Relaxed surfaces of Ge6PdCu47 (P1)

Miller indices refer to the conventional cell with roughly a = 7.7 Å, b = 7.7 Å, c = 12.7 Å, alpha = 89.8°, beta = 95.2°, gamma = 119.9°. A slab's termination, or an adsorbate's site, needn't be the most stable one. Unless it was free, the lattice is the bulk crystal's, which may come from another functional.

A (001) slab (47 Cu, 6 Ge and 1 Pd atoms), relaxed in RPBE with the first 18 atoms held:
54
Lattice="7.8473 0 0 -3.9198 6.8358 0 0 0 25.1112" pbc="T T F"
Cu -0.006 0.117 11.469
Cu 2.615 0.114 11.473
Cu 5.226 0.113 11.473
Cu -1.308 2.388 11.466
Cu 1.301 2.39 11.469
Cu 3.919 2.389 11.464
Cu -2.619 4.668 11.474
Cu 0.001 4.67 11.471
Cu 2.617 4.672 11.463
Cu 1.303 0.875 13.579
Cu 3.921 0.874 13.586
Cu 6.537 0.878 13.584
Cu 5.224 3.149 13.575
Cu -0.005 3.15 13.579
Cu 2.611 3.155 13.572
Cu -1.303 5.432 13.58
Cu 1.307 5.433 13.583
Cu 3.922 5.436 13.575
Ge 3.913 0.849 7.113
Ge -0.009 3.127 7.107
Ge 3.916 5.407 7.115
Cu 1.301 0.852 7.206
Cu 6.53 0.854 7.205
Cu 2.607 3.132 7.205
Cu 5.227 3.131 7.207
Cu -1.315 5.411 7.209
Cu 1.302 5.41 7.209
Cu -0.004 1.636 9.361
Cu 2.616 1.622 9.364
Cu 5.221 1.621 9.363
Cu -1.304 3.901 9.367
Cu 1.297 3.9 9.364
Cu 3.921 3.914 9.363
Cu -2.624 6.18 9.37
Cu -0.002 6.192 9.367
Cu 2.619 6.181 9.364
Cu 0.002 1.628 15.68
Cu 5.222 1.646 15.688
Cu 2.621 1.651 15.676
Cu -1.299 3.911 15.682
Cu 1.296 3.921 15.676
Cu 3.911 3.914 15.679
Cu -2.614 6.211 15.68
Cu 0 6.187 15.691
Cu 2.626 6.201 15.685
Cu 5.234 0.132 17.83
Cu 2.651 0.194 17.839
Cu -1.279 2.347 17.838
Cu 1.31 2.413 17.831
Cu 2.548 4.693 17.835
Ge 0.01 0.131 17.947
Ge 3.925 2.425 17.946
Pd -2.608 4.69 17.926
Ge -0.004 4.69 17.95

A (001) slab with H added as an adsorbate (47 Cu, 6 Ge, 1 H and 1 Pd atoms), relaxed in RPBE with the first 36 atoms held:
55
Lattice="7.8473 0 0 -3.9198 6.8358 0 0 0 25.1112" pbc="T T F"
Ge 3.913 0.849 5.863
Ge -0.009 3.127 5.857
Ge 3.916 5.407 5.865
Cu 1.301 0.852 5.956
Cu 6.53 0.854 5.955
Cu 2.607 3.132 5.955
Cu 5.227 3.131 5.957
Cu -1.315 5.411 5.959
Cu 1.302 5.41 5.959
Cu -0.004 1.636 8.111
Cu 2.616 1.622 8.114
Cu 5.221 1.621 8.113
Cu -1.304 3.901 8.117
Cu 1.297 3.9 8.114
Cu 3.921 3.914 8.113
Cu -2.624 6.18 8.12
Cu -0.002 6.192 8.117
Cu 2.619 6.181 8.114
Cu -0.006 0.117 10.219
Cu 2.615 0.114 10.223
Cu 5.226 0.113 10.223
Cu -1.308 2.388 10.216
Cu 1.301 2.39 10.219
Cu 3.919 2.389 10.214
Cu -2.619 4.668 10.224
Cu 0.001 4.67 10.221
Cu 2.617 4.672 10.213
Cu 1.303 0.875 12.329
Cu 3.921 0.874 12.336
Cu 6.537 0.878 12.334
Cu 5.224 3.149 12.325
Cu -0.005 3.15 12.329
Cu 2.611 3.155 12.322
Cu -1.303 5.432 12.33
Cu 1.307 5.433 12.333
Cu 3.922 5.436 12.325
Cu -0.016 1.622 14.443
Cu 2.598 1.635 14.388
Cu 5.228 1.655 14.433
Cu -1.295 3.912 14.433
Cu 1.3 3.915 14.404
Cu 3.922 3.911 14.424
Cu -2.624 6.183 14.449
Cu -0.005 6.19 14.411
Cu 2.619 6.195 14.415
Cu 5.245 0.133 16.554
Cu 2.631 0.155 16.571
Cu 1.307 2.412 16.551
Ge 3.88 2.378 16.598
Ge 0.066 4.725 16.631
Cu 2.595 4.69 16.571
Ge 0.023 0.09 16.703
Cu -1.261 2.32 16.688
Pd -2.564 4.612 16.817
H -1.914 3.426 17.861

A (001) slab with H added as an adsorbate (47 Cu, 6 Ge, 1 H and 1 Pd atoms), relaxed in RPBE with the first 36 atoms held:
55
Lattice="7.8473 0 0 -3.9198 6.8358 0 0 0 25.1112" pbc="T T F"
Ge 0.01 0.131 5.915
Ge 3.925 2.425 5.916
Pd -2.608 4.69 5.935
Ge -0.004 4.69 5.911
Cu 5.234 0.132 6.031
Cu 2.651 0.194 6.022
Cu -1.279 2.347 6.024
Cu 1.31 2.413 6.03
Cu 2.548 4.693 6.026
Cu 0.002 1.628 8.182
Cu 5.222 1.646 8.174
Cu 2.621 1.651 8.185
Cu -1.299 3.911 8.179
Cu 1.296 3.921 8.185
Cu 3.911 3.914 8.182
Cu -2.614 6.211 8.181
Cu 0 6.187 8.17
Cu 2.626 6.201 8.176
Cu 1.303 0.875 10.283
Cu 3.921 0.874 10.275
Cu 6.537 0.878 10.277
Cu 5.224 3.149 10.287
Cu -0.005 3.15 10.282
Cu 2.611 3.155 10.289
Cu -1.303 5.432 10.281
Cu 1.307 5.433 10.278
Cu 3.922 5.436 10.286
Cu -0.006 0.117 12.392
Cu 2.615 0.114 12.388
Cu 5.226 0.113 12.388
Cu -1.308 2.388 12.395
Cu 1.301 2.39 12.393
Cu 3.919 2.389 12.398
Cu -2.619 4.668 12.388
Cu 0.001 4.67 12.39
Cu 2.617 4.672 12.398
Cu -0.003 6.167 14.448
Cu -0.005 1.628 14.481
Cu 2.627 1.64 14.502
Cu 5.21 1.64 14.503
Cu -1.316 3.881 14.507
Cu 1.308 3.88 14.51
Cu 3.921 3.938 14.492
Cu -2.609 6.194 14.457
Cu 2.604 6.194 14.463
Cu 1.318 0.915 16.637
Cu 6.515 0.915 16.637
Cu -1.329 5.42 16.612
Cu 1.317 5.418 16.613
Ge 3.913 0.797 16.673
Cu 2.635 3.171 16.748
Cu 5.2 3.168 16.749
Ge 3.919 5.549 16.656
Ge -0.009 3.158 16.757
H 3.917 3.2 17.82

A (001) slab with H added as an adsorbate (47 Cu, 6 Ge, 1 H and 1 Pd atoms), relaxed in RPBE with the first 36 atoms held:
55
Lattice="7.8473 0 0 -3.9198 6.8358 0 0 0 25.1112" pbc="T T F"
Ge 3.913 0.849 5.863
Ge -0.009 3.127 5.857
Ge 3.916 5.407 5.865
Cu 1.301 0.852 5.956
Cu 6.53 0.854 5.955
Cu 2.607 3.132 5.955
Cu 5.227 3.131 5.957
Cu -1.315 5.411 5.959
Cu 1.302 5.41 5.959
Cu -0.004 1.636 8.111
Cu 2.616 1.622 8.114
Cu 5.221 1.621 8.113
Cu -1.304 3.901 8.117
Cu 1.297 3.9 8.114
Cu 3.921 3.914 8.113
Cu -2.624 6.18 8.12
Cu -0.002 6.192 8.117
Cu 2.619 6.181 8.114
Cu -0.006 0.117 10.219
Cu 2.615 0.114 10.223
Cu 5.226 0.113 10.223
Cu -1.308 2.388 10.216
Cu 1.301 2.39 10.219
Cu 3.919 2.389 10.214
Cu -2.619 4.668 10.224
Cu 0.001 4.67 10.221
Cu 2.617 4.672 10.213
Cu 1.303 0.875 12.329
Cu 3.921 0.874 12.336
Cu 6.537 0.878 12.334
Cu 5.224 3.149 12.325
Cu -0.005 3.15 12.329
Cu 2.611 3.155 12.322
Cu -1.303 5.432 12.33
Cu 1.307 5.433 12.333
Cu 3.922 5.436 12.325
Cu 0.003 1.634 14.408
Cu 2.633 1.632 14.435
Cu 5.211 1.626 14.444
Cu -1.31 3.9 14.398
Cu 1.31 3.909 14.398
Cu 3.915 3.936 14.384
Cu -2.601 6.229 14.441
Cu 0.003 6.161 14.439
Cu 2.615 6.219 14.452
Cu -1.293 2.294 16.565
Cu 1.318 2.35 16.564
Ge 3.918 2.477 16.625
Ge 0.002 4.548 16.624
Pd -2.586 4.684 16.648
Cu 2.549 4.67 16.554
Ge 0.014 0.095 16.702
Cu 5.231 0.082 16.672
Cu 2.692 0.173 16.701
H 3.983 0.11 17.769

A (001) slab with H added as an adsorbate (47 Cu, 6 Ge, 1 H and 1 Pd atoms), relaxed in RPBE with the first 36 atoms held:
55
Lattice="7.8473 0 0 -3.9198 6.8358 0 0 0 25.1112" pbc="T T F"
Ge 3.913 0.849 5.863
Ge -0.009 3.127 5.857
Ge 3.916 5.407 5.865
Cu 1.301 0.852 5.956
Cu 6.53 0.854 5.955
Cu 2.607 3.132 5.955
Cu 5.227 3.131 5.957
Cu -1.315 5.411 5.959
Cu 1.302 5.41 5.959
Cu -0.004 1.636 8.111
Cu 2.616 1.622 8.114
Cu 5.221 1.621 8.113
Cu -1.304 3.901 8.117
Cu 1.297 3.9 8.114
Cu 3.921 3.914 8.113
Cu -2.624 6.18 8.12
Cu -0.002 6.192 8.117
Cu 2.619 6.181 8.114
Cu -0.006 0.117 10.219
Cu 2.615 0.114 10.223
Cu 5.226 0.113 10.223
Cu -1.308 2.388 10.216
Cu 1.301 2.39 10.219
Cu 3.919 2.389 10.214
Cu -2.619 4.668 10.224
Cu 0.001 4.67 10.221
Cu 2.617 4.672 10.213
Cu 1.303 0.875 12.329
Cu 3.921 0.874 12.336
Cu 6.537 0.878 12.334
Cu 5.224 3.149 12.325
Cu -0.005 3.15 12.329
Cu 2.611 3.155 12.322
Cu -1.303 5.432 12.33
Cu 1.307 5.433 12.333
Cu 3.922 5.436 12.325
Cu 0 1.628 14.41
Cu 2.613 1.641 14.406
Cu 5.227 1.645 14.427
Cu -1.308 3.92 14.43
Cu 1.301 3.915 14.406
Cu 3.924 3.907 14.428
Cu -2.622 6.194 14.433
Cu -0.007 6.183 14.431
Cu 2.624 6.194 14.428
Cu 5.226 0.117 16.572
Cu 2.639 0.174 16.589
Cu -1.283 2.334 16.589
Cu 1.306 2.398 16.558
Cu 2.546 4.679 16.586
Ge -0.009 0.119 16.679
Ge 3.919 2.394 16.657
Ge 0 4.673 16.667
Pd -2.614 4.668 16.786
H -2.609 4.686 18.373

A (001) slab with CO added as an adsorbate (1 C, 47 Cu, 6 Ge, 1 O and 1 Pd atoms), relaxed in RPBE with the first 36 atoms held:
56
Lattice="7.8473 0 0 -3.9198 6.8358 0 0 0 25.1112" pbc="T T F"
Ge 3.913 0.849 5.863
Ge -0.009 3.127 5.857
Ge 3.916 5.407 5.865
Cu 1.301 0.852 5.956
Cu 6.53 0.854 5.955
Cu 2.607 3.132 5.955
Cu 5.227 3.131 5.957
Cu -1.315 5.411 5.959
Cu 1.302 5.41 5.959
Cu -0.004 1.636 8.111
Cu 2.616 1.622 8.114
Cu 5.221 1.621 8.113
Cu -1.304 3.901 8.117
Cu 1.297 3.9 8.114
Cu 3.921 3.914 8.113
Cu -2.624 6.18 8.12
Cu -0.002 6.192 8.117
Cu 2.619 6.181 8.114
Cu -0.006 0.117 10.219
Cu 2.615 0.114 10.223
Cu 5.226 0.113 10.223
Cu -1.308 2.388 10.216
Cu 1.301 2.39 10.219
Cu 3.919 2.389 10.214
Cu -2.619 4.668 10.224
Cu 0.001 4.67 10.221
Cu 2.617 4.672 10.213
Cu 1.303 0.875 12.329
Cu 3.921 0.874 12.336
Cu 6.537 0.878 12.334
Cu 5.224 3.149 12.325
Cu -0.005 3.15 12.329
Cu 2.611 3.155 12.322
Cu -1.303 5.432 12.33
Cu 1.307 5.433 12.333
Cu 3.922 5.436 12.325
Cu 0.004 1.631 14.392
Cu 2.613 1.637 14.388
Cu 5.234 1.637 14.412
Cu 1.31 3.912 14.387
Cu 0 6.189 14.413
Cu 2.621 6.192 14.409
Cu -1.314 3.939 14.479
Cu 3.953 3.906 14.471
Cu -2.632 6.169 14.475
Cu 1.313 2.396 16.54
Cu 2.572 4.679 16.55
Ge -0.02 0.141 16.616
Cu 5.232 0.11 16.568
Cu 2.643 0.163 16.552
Cu -1.279 2.329 16.553
Ge 3.91 2.356 16.605
Ge 0.054 4.672 16.614
Pd -2.592 4.657 17.019
C -2.602 4.646 18.967
O -2.604 4.633 20.119

A (001) slab with CO added as an adsorbate (1 C, 47 Cu, 6 Ge, 1 O and 1 Pd atoms), relaxed in RPBE with the first 36 atoms held:
56
Lattice="7.8473 0 0 -3.9198 6.8358 0 0 0 25.1112" pbc="T T F"
Ge 0.01 0.131 5.915
Ge 3.925 2.425 5.916
Pd -2.608 4.69 5.935
Ge -0.004 4.69 5.911
Cu 5.234 0.132 6.031
Cu 2.651 0.194 6.022
Cu -1.279 2.347 6.024
Cu 1.31 2.413 6.03
Cu 2.548 4.693 6.026
Cu 0.002 1.628 8.182
Cu 5.222 1.646 8.174
Cu 2.621 1.651 8.185
Cu -1.299 3.911 8.179
Cu 1.296 3.921 8.185
Cu 3.911 3.914 8.182
Cu -2.614 6.211 8.181
Cu 0 6.187 8.17
Cu 2.626 6.201 8.176
Cu 1.303 0.875 10.283
Cu 3.921 0.874 10.275
Cu 6.537 0.878 10.277
Cu 5.224 3.149 10.287
Cu -0.005 3.15 10.282
Cu 2.611 3.155 10.289
Cu -1.303 5.432 10.281
Cu 1.307 5.433 10.278
Cu 3.922 5.436 10.286
Cu -0.006 0.117 12.392
Cu 2.615 0.114 12.388
Cu 5.226 0.113 12.388
Cu -1.308 2.388 12.395
Cu 1.301 2.39 12.393
Cu 3.919 2.389 12.398
Cu -2.619 4.668 12.388
Cu 0.001 4.67 12.39
Cu 2.617 4.672 12.398
Cu 0.029 1.64 14.533
Cu 2.606 1.602 14.533
Cu 5.234 1.629 14.46
Cu -1.307 3.91 14.457
Cu 1.307 3.912 14.468
Cu 3.925 3.911 14.46
Cu -2.634 6.21 14.524
Cu 0.004 6.19 14.465
Cu 2.615 6.186 14.466
Cu 6.536 0.866 16.608
Cu 5.234 3.148 16.617
Cu 2.616 3.162 16.608
Cu -1.301 5.424 16.603
Cu 1.308 5.43 16.637
Ge 3.972 0.87 16.668
Ge -0.021 3.191 16.671
Ge 3.899 5.393 16.666
Cu 1.32 0.875 16.967
C 1.297 0.853 18.867
O 1.266 0.832 20.016
